Relaxed structures: Sc2S2Se

Shear strain was applied to Sc2S2Se between [001] and [100]. The strain is the decrease of the right angle between them, in hundredths of a radian. Indices refer to the conventional cell of the ordered crystal (Immm). Only the atoms relaxed in the strained cells.

Sc2S2Se (Immm), relaxed in HSE06 (VASP):
{"group": "Immm", "cell": {"a": 3.758, "b": 5.109, "c": 11.888}, "sites": [["S", "4j", 0, 0.5, 0.1911], ["Sc", "4i", 0, 0, 0.1629], ["Se", "2b", 0, 0.5, 0.5]]}

Sc2S2Se (Immm), relaxed in PBEsol (VASP):
{"group": "Immm", "cell": {"a": 3.717, "b": 5.072, "c": 11.673}, "sites": [["S", "4j", 0, 0.5, 0.1865], ["Sc", "4i", 0, 0, 0.1646], ["Se", "2b", 0, 0.5, 0.5]]}

Sc2S2Se (Immm), relaxed in SCAN+rVV10 (VASP):
{"group": "Immm", "cell": {"a": 3.754, "b": 5.097, "c": 11.791}, "sites": [["S", "4j", 0, 0.5, 0.1887], ["Sc", "4i", 0, 0, 0.1631], ["Se", "2b", 0, 0.5, 0.5]]}

Sc2S2Se (Immm), +1.5% shear strain between [001] and [100], relaxed in HSE06 (VASP):
{"group": "C2/m", "cell": {"a": 12.415, "b": 5.109, "c": 3.757, "beta": 106.76}, "sites": [["S", "4i", 0.1911, 0.5, 0.1964], ["Sc", "4i", 0.1629, 0, 0.162], ["Se", "2c", 0, 0, 0.5]]}

Sc2S2Se (Immm), +1.5% shear strain between [001] and [100], relaxed in PBEsol (VASP):
{"group": "C2/m", "cell": {"a": 12.198, "b": 5.072, "c": 3.717, "beta": 106.88}, "sites": [["S", "4i", 0.1865, 0.5, 0.1924], ["Sc", "4i", 0.1646, 0, 0.1634], ["Se", "2c", 0, 0, 0.5]]}

Sc2S2Se (Immm), +1.5% shear strain between [001] and [100], relaxed in r2SCAN (VASP):
{"group": "C2/m", "cell": {"a": 12.393, "b": 5.12, "c": 3.767, "beta": 106.84}, "sites": [["S", "4i", 0.1898, 0.5, 0.195], ["Sc", "4i", 0.1633, 0, 0.1625], ["Se", "2c", 0, 0, 0.5]]}

Sc2S2Se (Immm), +1.5% shear strain between [001] and [100], relaxed in SCAN+rVV10 (VASP):
{"group": "C2/m", "cell": {"a": 12.3, "b": 5.1, "c": 3.753, "beta": 106.91}, "sites": [["S", "4i", 0.1886, 0.5, 0.1956], ["Sc", "4i", 0.1632, 0, 0.1613], ["Se", "2c", 0, 0, 0.5]]}

Sc2S2Se (Immm), +3% shear strain between [001] and [100], relaxed in HSE06 (VASP):
{"group": "C2/m", "cell": {"a": 12.362, "b": 5.109, "c": 3.758, "beta": 105.97}, "sites": [["S", "4i", 0.191, 0.5, 0.2017], ["Sc", "4i", 0.163, 0, 0.1613], ["Se", "2c", 0, 0, 0.5]]}

Sc2S2Se (Immm), +3% shear strain between [001] and [100], relaxed in PBEsol (VASP):
{"group": "C2/m", "cell": {"a": 12.145, "b": 5.072, "c": 3.717, "beta": 106.09}, "sites": [["S", "4i", 0.1865, 0.5, 0.198], ["Sc", "4i", 0.1647, 0, 0.1624], ["Se", "2c", 0, 0, 0.5]]}

Sc2S2Se (Immm), +3% shear strain between [001] and [100], relaxed in r2SCAN (VASP):
{"group": "C2/m", "cell": {"a": 12.34, "b": 5.12, "c": 3.768, "beta": 106.05}, "sites": [["S", "4i", 0.1897, 0.5, 0.2001], ["Sc", "4i", 0.1633, 0, 0.1618], ["Se", "2c", 0, 0, 0.5]]}

Sc2S2Se (Immm), +3% shear strain between [001] and [100], relaxed in SCAN+rVV10 (VASP):
{"group": "C2/m", "cell": {"a": 12.247, "b": 5.1, "c": 3.754, "beta": 106.12}, "sites": [["S", "4i", 0.1882, 0.5, 0.1998], ["Sc", "4i", 0.1637, 0, 0.1617], ["Se", "2c", 0, 0, 0.5]]}

Sc2S2Se (Immm), +4.5% shear strain between [001] and [100], relaxed in HSE06 (VASP):
{"group": "C2/m", "cell": {"a": 12.31, "b": 5.109, "c": 3.758, "beta": 105.18}, "sites": [["S", "4i", 0.1909, 0.5, 0.2069], ["Sc", "4i", 0.1631, 0, 0.1606], ["Se", "2c", 0, 0, 0.5]]}

Sc2S2Se (Immm), +4.5% shear strain between [001] and [100], relaxed in PBEsol (VASP):
{"group": "C2/m", "cell": {"a": 12.093, "b": 5.072, "c": 3.718, "beta": 105.31}, "sites": [["S", "4i", 0.1864, 0.5, 0.2037], ["Sc", "4i", 0.1648, 0, 0.1615], ["Se", "2c", 0, 0, 0.5]]}

Sc2S2Se (Immm), +4.5% shear strain between [001] and [100], relaxed in r2SCAN (VASP):
{"group": "C2/m", "cell": {"a": 12.287, "b": 5.12, "c": 3.768, "beta": 105.26}, "sites": [["S", "4i", 0.1896, 0.5, 0.2052], ["Sc", "4i", 0.1635, 0, 0.1613], ["Se", "2c", 0, 0, 0.5]]}

Sc2S2Se (Immm), +4.5% shear strain between [001] and [100], relaxed in SCAN+rVV10 (VASP):
{"group": "C2/m", "cell": {"a": 12.195, "b": 5.1, "c": 3.754, "beta": 105.33}, "sites": [["S", "4i", 0.1878, 0.5, 0.2041], ["Sc", "4i", 0.1641, 0, 0.1606], ["Se", "2c", 0, 0, 0.5]]}
